Relaxed structures from a DFT study of Hf in place of Al at the 180° domain wall on (21-30) in wurtzite AlN

They can include metastable forms and reference structures, such as a clean host or a free molecule. Learned potentials proposed many of the starting structures, and made any amorphous part.

The defect with the wall at one place (Al161HfN162, charge +1), relaxed in r2SCAN+rVV10:
324
Lattice="14.9181 0 0 0 8.2116 0 -0.0002 2.931 27.5021" pbc="T T T"
N 2.646 0.241 0.375
N 7.618 0.24 0.376
N 12.59 0.24 0.376
Al 4.56 0.252 0.38
Al 9.532 0.252 0.381
Al 14.504 0.252 0.379
N 0.158 1.982 0.713
Al 2.073 1.97 0.715
N 5.132 1.983 0.714
Al 7.046 1.97 0.717
N 10.103 1.983 0.715
Al 12.018 1.97 0.716
N 2.643 5.527 1.395
Al 4.563 5.529 1.402
N 7.615 5.527 1.398
Al 9.534 5.529 1.404
N 12.586 5.527 1.397
Al 14.506 5.529 1.401
N 0.172 7.277 1.708
Al 2.059 7.272 1.698
N 5.146 7.278 1.71
Al 7.031 7.272 1.7
N 10.117 7.278 1.712
Al 12.003 7.272 1.7
N 2.656 2.59 2.386
Al 4.546 2.588 2.38
N 7.628 2.59 2.389
Al 9.518 2.588 2.382
N 12.601 2.59 2.388
Al 14.491 2.588 2.378
N 0.17 4.34 2.722
Al 2.062 4.346 2.715
N 5.144 4.341 2.726
Al 7.034 4.346 2.719
N 10.115 4.341 2.729
Al 12.005 4.345 2.717
N 2.652 7.866 3.397
Al 4.548 7.868 3.4
N 7.624 7.866 3.401
Al 9.52 7.868 3.403
N 12.596 7.866 3.4
Al 14.493 7.868 3.397
N 0.166 1.413 3.735
Al 2.063 1.411 3.734
N 5.139 1.414 3.739
Al 7.036 1.412 3.738
N 10.111 1.414 3.742
Al 12.007 1.411 3.737
N 2.653 4.931 4.413
Al 4.549 4.931 4.414
N 7.625 4.93 4.419
Al 9.52 4.931 4.417
N 12.596 4.93 4.417
Al 14.493 4.931 4.407
N 0.165 6.689 4.749
Al 2.065 6.69 4.744
Al 7.037 6.691 4.749
Al 12.008 6.691 4.747
N 5.138 6.69 4.753
N 10.11 6.69 4.756
N 2.652 1.999 5.429
Al 4.55 1.999 5.425
N 7.624 1.999 5.434
Al 9.521 1.999 5.429
N 12.597 1.999 5.433
Al 14.494 1.998 5.419
N 0.166 3.756 5.757
Al 2.064 3.758 5.756
N 5.139 3.757 5.769
Al 7.036 3.758 5.766
N 10.109 3.758 5.774
Al 12.005 3.758 5.763
N 2.651 7.278 6.443
Al 4.55 7.278 6.439
N 7.623 7.278 6.449
Al 9.52 7.278 6.444
N 12.596 7.277 6.449
Al 14.494 7.276 6.434
N 0.165 0.823 6.776
Al 2.063 0.824 6.773
N 5.137 0.825 6.784
Al 7.034 0.825 6.78
N 10.11 0.825 6.79
Al 12.006 0.825 6.778
Al 14.491 4.346 7.432
N 2.653 4.346 7.453
Al 4.551 4.346 7.453
N 7.622 4.345 7.466
Al 9.518 4.345 7.459
N 12.594 4.345 7.463
N 0.164 6.098 7.792
Al 2.064 6.102 7.786
N 5.137 6.104 7.8
Al 7.034 6.104 7.796
N 10.108 6.104 7.806
Al 12.003 6.104 7.793
N 2.649 1.413 8.474
Al 4.549 1.412 8.469
N 7.621 1.412 8.48
Al 9.516 1.412 8.474
N 12.595 1.412 8.481
Al 14.493 1.41 8.455
N 0.167 3.173 8.783
Al 2.067 3.174 8.793
N 5.136 3.171 8.814
Al 7.031 3.171 8.81
N 10.104 3.173 8.823
Al 11.998 3.171 8.804
N 2.649 6.688 9.487
Al 4.549 6.691 9.483
N 7.62 6.691 9.497
Al 9.515 6.69 9.491
N 12.594 6.688 9.498
Al 14.49 6.683 9.469
N 0.167 8.434 9.807
Al 2.067 8.444 9.813
Al 11.997 8.447 9.82
N 5.134 8.45 9.829
Al 7.03 8.45 9.825
N 10.104 8.451 9.838
Al 14.487 3.777 10.436
N 2.659 3.77 10.492
Al 4.557 3.766 10.495
N 7.607 3.758 10.515
Al 9.502 3.761 10.505
N 12.595 3.759 10.512
Al 2.069 5.523 10.838
N 5.133 5.523 10.848
Al 7.028 5.521 10.846
Al 11.995 5.521 10.845
N 0.162 5.52 10.855
N 10.101 5.518 10.857
N 2.66 9.026 11.515
Al 4.557 9.029 11.518
N 7.606 9.039 11.528
Al 9.5 9.034 11.523
N 12.594 9.04 11.525
Al 14.486 9.006 11.471
N 0.21 2.551 11.727
Al 2.118 2.573 11.81
Al 11.964 2.577 11.831
N 5.109 2.589 11.871
Al 7.018 2.587 11.867
N 10.087 2.584 11.866
N 2.655 6.118 12.535
Al 4.556 6.11 12.538
N 7.606 6.103 12.549
Al 9.501 6.107 12.545
N 12.595 6.109 12.55
Al 14.489 6.166 12.523
N 0.165 7.91 12.883
Al 2.072 7.877 12.878
N 5.133 7.867 12.884
Al 7.026 7.866 12.881
N 10.099 7.868 12.886
Al 11.99 7.872 12.88
N 2.567 3.169 13.564
Al 4.525 3.171 13.563
N 7.606 3.169 13.563
Al 9.503 3.171 13.562
N 12.53 3.168 13.563
Hf 14.572 3.17 13.566
N 5.108 4.928 13.905
Al 7.016 4.926 13.9
N 10.088 4.935 13.905
Al 2.117 4.983 13.914
Al 11.964 4.96 13.906
N 0.207 5.077 13.934
N 2.663 8.436 14.58
Al 4.557 8.439 14.586
Al 9.499 8.445 14.585
Al 14.488 8.397 14.616
N 7.612 8.455 14.577
N 12.6 8.451 14.58
N 5.115 1.998 14.916
Al 7.016 1.998 14.923
N 10.093 1.992 14.921
N 0.22 1.904 15.041
Al 2.117 1.963 14.973
Al 11.964 1.974 14.956
N 2.669 5.522 15.616
Al 4.556 5.526 15.621
N 7.615 5.514 15.594
Al 9.498 5.522 15.611
N 12.601 5.512 15.595
Al 14.482 5.553 15.667
N 0.162 7.269 15.95
Al 2.087 7.268 15.93
N 5.128 7.272 15.918
Al 7.045 7.267 15.91
N 10.09 7.268 15.909
Al 12.002 7.263 15.913
N 2.663 2.603 16.617
Al 4.577 2.612 16.612
N 7.599 2.595 16.594
Al 9.511 2.613 16.599
N 12.597 2.593 16.596
Al 14.508 2.598 16.673
N 0.167 4.335 16.937
Al 2.089 4.333 16.947
N 5.132 4.346 16.942
Al 7.043 4.332 16.938
N 10.098 4.341 16.93
Al 12.008 4.325 16.936
Al 0.269 7.882 17.726
N 2.18 7.872 17.698
Al 5.238 7.874 17.703
N 7.151 7.861 17.686
Al 10.192 7.875 17.697
N 12.111 7.858 17.683
N 4.673 9.607 18.034
Al 7.711 9.593 18.037
N 9.63 9.611 18.024
Al 12.676 9.584 18.049
Al 2.763 9.597 18.054
N 14.592 9.598 18.069
Al 0.263 4.941 18.735
N 2.179 4.942 18.715
Al 5.234 4.942 18.729
N 7.153 4.938 18.709
Al 10.198 4.94 18.721
N 12.121 4.934 18.703
Al 2.766 6.687 19.03
N 4.65 6.691 19.026
Al 7.733 6.683 19.023
N 9.619 6.69 19.023
Al 12.701 6.681 19.022
N 14.59 6.686 19.029
Al 0.274 10.211 19.729
N 2.164 10.215 19.711
Al 5.251 10.212 19.711
N 7.139 10.213 19.705
Al 10.211 10.211 19.704
N 12.101 10.212 19.706
Al 2.761 3.76 20.047
N 4.65 3.753 20.043
Al 7.731 3.758 20.041
N 9.621 3.754 20.04
Al 12.699 3.757 20.041
N 14.592 3.753 20.045
Al 0.269 7.279 20.733
N 2.166 7.279 20.717
Al 5.245 7.28 20.728
N 7.141 7.278 20.714
Al 10.215 7.279 20.724
N 12.112 7.276 20.712
Al 2.757 9.035 21.069
N 4.654 9.038 21.058
Al 7.729 9.035 21.064
N 9.625 9.037 21.055
Al 12.697 9.034 21.066
N 14.596 9.035 21.067
Al 0.269 4.342 21.745
N 2.165 4.343 21.734
Al 5.243 4.342 21.742
N 7.139 4.342 21.731
Al 10.214 4.341 21.739
N 12.11 4.342 21.73
Al 2.754 6.103 22.075
N 4.652 6.102 22.068
Al 7.727 6.102 22.072
N 9.625 6.101 22.067
Al 12.697 6.101 22.072
N 14.596 6.1 22.071
Al 0.267 9.621 22.762
N 2.165 9.623 22.753
Al 5.241 9.622 22.757
N 7.139 9.623 22.75
Al 10.211 9.622 22.755
N 12.11 9.622 22.751
Al 2.756 3.171 23.089
N 4.652 3.171 23.086
Al 7.728 3.171 23.087
N 9.624 3.17 23.085
Al 12.7 3.17 23.087
N 14.596 3.17 23.088
Al 0.268 6.689 23.767
N 2.165 6.687 23.763
Al 5.242 6.689 23.765
N 7.139 6.686 23.761
Al 10.213 6.689 23.764
N 12.11 6.686 23.761
Al 2.757 8.444 24.103
N 4.653 8.446 24.103
Al 7.729 8.444 24.101
N 9.625 8.445 24.102
Al 12.7 8.443 24.102
N 14.597 8.445 24.106
Al 0.27 3.755 24.786
N 2.161 3.76 24.777
Al 5.243 3.755 24.785
N 7.134 3.76 24.776
Al 10.215 3.755 24.785
N 12.106 3.76 24.775
Al 2.758 5.513 25.121
N 4.648 5.511 25.114
Al 7.731 5.513 25.12
N 9.621 5.511 25.113
Al 12.702 5.512 25.121
N 14.593 5.51 25.114
Al 0.273 9.04 25.804
N 2.159 9.034 25.793
Al 5.246 9.04 25.803
N 7.132 9.034 25.793
Al 10.218 9.04 25.802
N 12.103 9.034 25.793
Al 2.743 10.783 26.099
N 4.662 10.785 26.106
Al 7.715 10.783 26.099
N 9.635 10.785 26.106
Al 12.687 10.783 26.099
N 14.607 10.784 26.106
Al 0.258 6.13 26.785
N 2.173 6.118 26.787
Al 5.232 6.13 26.786
N 7.146 6.117 26.788
Al 10.203 6.13 26.786
N 12.117 6.117 26.788
Al 2.745 7.848 27.122
Al 7.717 7.849 27.123
Al 12.688 7.848 27.122
N 4.659 7.86 27.127
N 9.631 7.86 27.128
N 14.603 7.859 27.127
